Relaxed point defects in AgInO4Mg2 (P-3m1)

Each is one defect in a periodic cell, named by the atoms that it adds and removes. Nearby atoms may have rearranged, and its site needn't be the most stable one. Unless it was free, the lattice is the bulk crystal's, which may come from another functional.

Cd in place of one In atom (Ag9CdIn8Mg18O36, charge -1), relaxed in r2SCAN:
72
Lattice="9.8131 0 0 4.9065 8.4984 0 0 0 11.4257" pbc="T T T"
Ag 0.004 0.002 0.002
Ag 3.286 0.001 0.002
Ag 6.535 0.002 0.002
Ag 1.645 2.845 0.003
Ag 8.174 2.844 0.002
Ag 3.269 5.659 0.003
Ag 6.551 5.658 0.003
Ag 9.815 5.667 0.016
O 0.005 0.002 2.089
O 3.284 0.003 2.079
O 6.541 0.004 2.08
O 1.646 2.84 2.08
O 4.912 2.834 2.074
O 8.177 2.839 2.08
O 3.274 5.66 2.08
O 6.549 5.66 2.08
O 9.819 5.667 2.102
Mg 3.278 1.89 2.644
Mg 6.546 1.891 2.645
Mg 4.912 4.721 2.644
Mg 9.819 1.899 2.651
Mg 8.183 4.723 2.668
Mg 11.455 4.723 2.67
Mg 6.555 7.552 2.65
Mg 9.819 7.556 2.668
Mg 13.082 7.552 2.652
O 3.284 1.891 4.586
O 6.529 1.891 4.587
O 9.812 2.01 4.573
O 4.906 4.703 4.586
O 8.178 4.718 4.614
O 11.446 4.719 4.615
O 6.648 7.488 4.57
O 9.812 7.548 4.613
O 12.974 7.487 4.572
In 1.633 2.821 5.715
In 4.906 2.831 5.71
In 8.183 2.824 5.717
In 3.277 5.67 5.716
In 6.539 5.673 5.715
In 9.812 5.665 5.723
Cd 4.909 8.494 5.716
In 8.169 8.494 5.715
In 11.456 8.494 5.716
O 4.909 0.945 6.818
O 3.274 3.776 6.819
O 6.542 3.776 6.817
O 9.817 3.791 6.846
O 8.192 6.602 6.847
O 11.44 6.601 6.846
O 1.747 1.006 6.86
O 8.071 1.005 6.858
O 4.908 6.483 6.86
Mg 1.642 0.95 8.78
Mg 4.906 0.945 8.764
Mg 8.169 0.95 8.779
Mg 3.27 3.778 8.764
Mg 6.542 3.778 8.763
Mg 9.812 3.78 8.787
Mg 4.906 6.602 8.78
Mg 8.178 6.609 8.789
Mg 11.446 6.609 8.788
O 9.812 0.001 9.341
O 4.906 2.835 9.331
O 3.278 -0.001 9.351
O 8.175 2.841 9.351
O 11.45 2.841 9.351
O 6.547 5.661 9.351
O 9.813 5.666 9.359
O 13.078 5.662 9.351
O 11.441 8.497 9.351
Ag 4.909 2.834 11.416

Cd in place of one In atom (Ag9CdIn8Mg18O36, charge +1), loosely relaxed in r2SCAN:
72
Lattice="9.8131 0 0 4.9065 8.4984 0 0 0 11.4257" pbc="T T T"
Ag 4.904 2.836 0.024
Ag 6.565 5.658 0.037
Ag 8.196 8.483 0.033
Ag 11.409 2.855 0.059
Ag 13.045 5.688 0.059
O 4.985 8.453 1.911
O 6.506 0.04 2.031
O 8.129 2.839 2.039
O 3.272 0.01 2.125
O 4.848 2.868 2.105
O 6.537 5.659 2.128
O 9.819 5.662 2.088
O 11.377 2.827 2.173
O 13.053 5.731 2.174
Mg 9.732 1.812 2.448
Mg 13.107 7.666 2.44
Mg 6.492 1.917 2.635
Mg 8.18 4.714 2.622
Mg 9.819 7.558 2.62
Mg 3.236 1.898 2.66
Mg 11.44 4.727 2.688
Mg 4.882 4.751 2.662
Mg 6.554 7.548 2.68
O 9.145 1.271 4.312
O 13.261 8.451 4.301
O 3.22 1.911 4.627
O 6.419 1.963 4.591
O 8.234 4.646 4.593
O 4.861 4.755 4.628
O 6.608 7.515 4.64
O 9.907 7.544 4.592
O 11.508 4.687 4.67
In 6.531 0.091 5.719
In 8.097 2.802 5.717
In 6.579 5.656 5.695
In 9.842 5.651 5.685
In 8.203 8.476 5.695
In 4.895 2.842 5.751
In 1.755 2.841 5.856
In 3.325 5.565 5.853
Cd 4.999 8.445 6.119
O 9.836 3.664 6.74
O 11.561 6.655 6.739
O 4.893 0.943 6.823
O 6.54 3.797 6.825
O 8.249 6.574 6.814
O 1.817 1.039 6.908
O 8.068 1.014 6.877
O 3.317 3.756 6.946
O 4.92 6.407 6.907
Mg 4.907 0.938 8.785
Mg 1.691 0.951 8.85
Mg 8.16 0.953 8.81
Mg 9.826 3.749 8.758
Mg 6.549 3.779 8.788
Mg 8.208 6.592 8.789
Mg 11.479 6.611 8.755
Mg 3.293 3.764 8.907
Mg 4.927 6.557 8.85
O 4.925 8.488 9.219
O 8.19 2.844 9.315
O 9.858 5.639 9.279
O 11.443 8.481 9.311
O 4.936 2.816 9.368
O 11.449 2.837 9.389
O 6.582 5.654 9.374
O 13.08 5.662 9.389
O 8.208 8.471 9.372
Ag 4.989 8.454 11.288
Ag 6.486 0.005 11.382
Ag 8.144 2.875 11.389
Ag 9.845 5.646 11.4
